Relaxed surfaces of Ir2Rh4P (P4/mmm)

Miller indices refer to the conventional cell with roughly a = 3.9 Å, c = 6.5 Å. A slab's termination, or an adsorbate's site, needn't be the most stable one. Unless it was free, the lattice is the bulk crystal's, which may come from another functional.

A (001) slab (8 Ir, 4 P and 16 Rh atoms), relaxed in RPBE:
28
Lattice="5.5003 0 0 0 5.5003 0 0 0 27.8051" pbc="T T F"
P 0 0 7.337
Rh 1.368 1.368 8.669
Rh 4.132 1.368 8.669
Rh 1.368 4.132 8.669
Rh 4.132 4.132 8.669
Ir 0 0 10.528
Ir 2.75 0 10.522
Ir 0 2.75 10.522
Ir 2.75 2.75 10.529
Rh 1.377 1.377 12.501
Rh 4.123 1.377 12.501
Rh 1.377 4.123 12.501
Rh 4.123 4.123 12.501
P 0 0 13.898
P 2.75 2.75 13.907
Rh 1.373 1.373 15.304
Rh 4.127 1.373 15.304
Rh 1.373 4.127 15.304
Rh 4.127 4.127 15.304
Ir 0 0 17.276
Ir 2.75 0 17.283
Ir 0 2.75 17.283
Ir 2.75 2.75 17.277
Rh 1.382 1.382 19.136
Rh 4.118 1.382 19.136
Rh 1.382 4.118 19.136
Rh 4.118 4.118 19.136
P 2.75 2.75 20.468

A (001) slab with N added as an adsorbate (8 Ir, 1 N, 4 P and 16 Rh atoms), relaxed in RPBE with the first 19 atoms held:
29
Lattice="5.5003 0 0 0 5.5003 0 0 0 27.8051" pbc="T T F"
P 0 0 6.087
Rh 1.368 1.368 7.419
Rh 4.132 1.368 7.419
Rh 1.368 4.132 7.419
Rh 4.132 4.132 7.419
Ir 0 0 9.278
Ir 2.75 0 9.272
Ir 0 2.75 9.272
Ir 2.75 2.75 9.279
Rh 1.377 1.377 11.251
Rh 4.123 1.377 11.251
Rh 1.377 4.123 11.251
Rh 4.123 4.123 11.251
P 0 0 12.648
P 2.75 2.75 12.657
Rh 1.373 1.373 14.054
Rh 4.127 1.373 14.054
Rh 1.373 4.127 14.054
Rh 4.127 4.127 14.054
Ir 0 0 15.951
Ir 2.75 0 16.01
Ir 0 2.75 16.01
Ir 2.75 2.75 16.082
Rh 1.348 1.348 17.987
Rh 4.152 1.348 17.987
Rh 1.348 4.152 17.987
Rh 4.152 4.152 17.987
N 0 0 18.798
P 2.75 2.75 19.238

A (001) slab with O added as an adsorbate (8 Ir, 1 O, 4 P and 16 Rh atoms), relaxed in RPBE with the first 19 atoms held:
29
Lattice="5.5003 0 0 0 5.5003 0 0 0 27.8051" pbc="T T F"
P 0 0 6.087
Rh 1.368 1.368 7.419
Rh 4.132 1.368 7.419
Rh 1.368 4.132 7.419
Rh 4.132 4.132 7.419
Ir 0 0 9.278
Ir 2.75 0 9.272
Ir 0 2.75 9.272
Ir 2.75 2.75 9.279
Rh 1.377 1.377 11.251
Rh 4.123 1.377 11.251
Rh 1.377 4.123 11.251
Rh 4.123 4.123 11.251
P 0 0 12.648
P 2.75 2.75 12.657
Rh 1.373 1.373 14.054
Rh 4.127 1.373 14.054
Rh 1.373 4.127 14.054
Rh 4.127 4.127 14.054
Ir 2.75 0 16.026
Ir 0 2.75 16.026
Ir 2.75 2.75 16.031
Ir 0 0 16.058
Rh 1.392 1.392 17.878
Rh 4.108 1.392 17.878
Rh 1.392 4.108 17.878
Rh 4.108 4.108 17.879
P 2.752 2.752 19.324
O 2.751 2.751 20.82
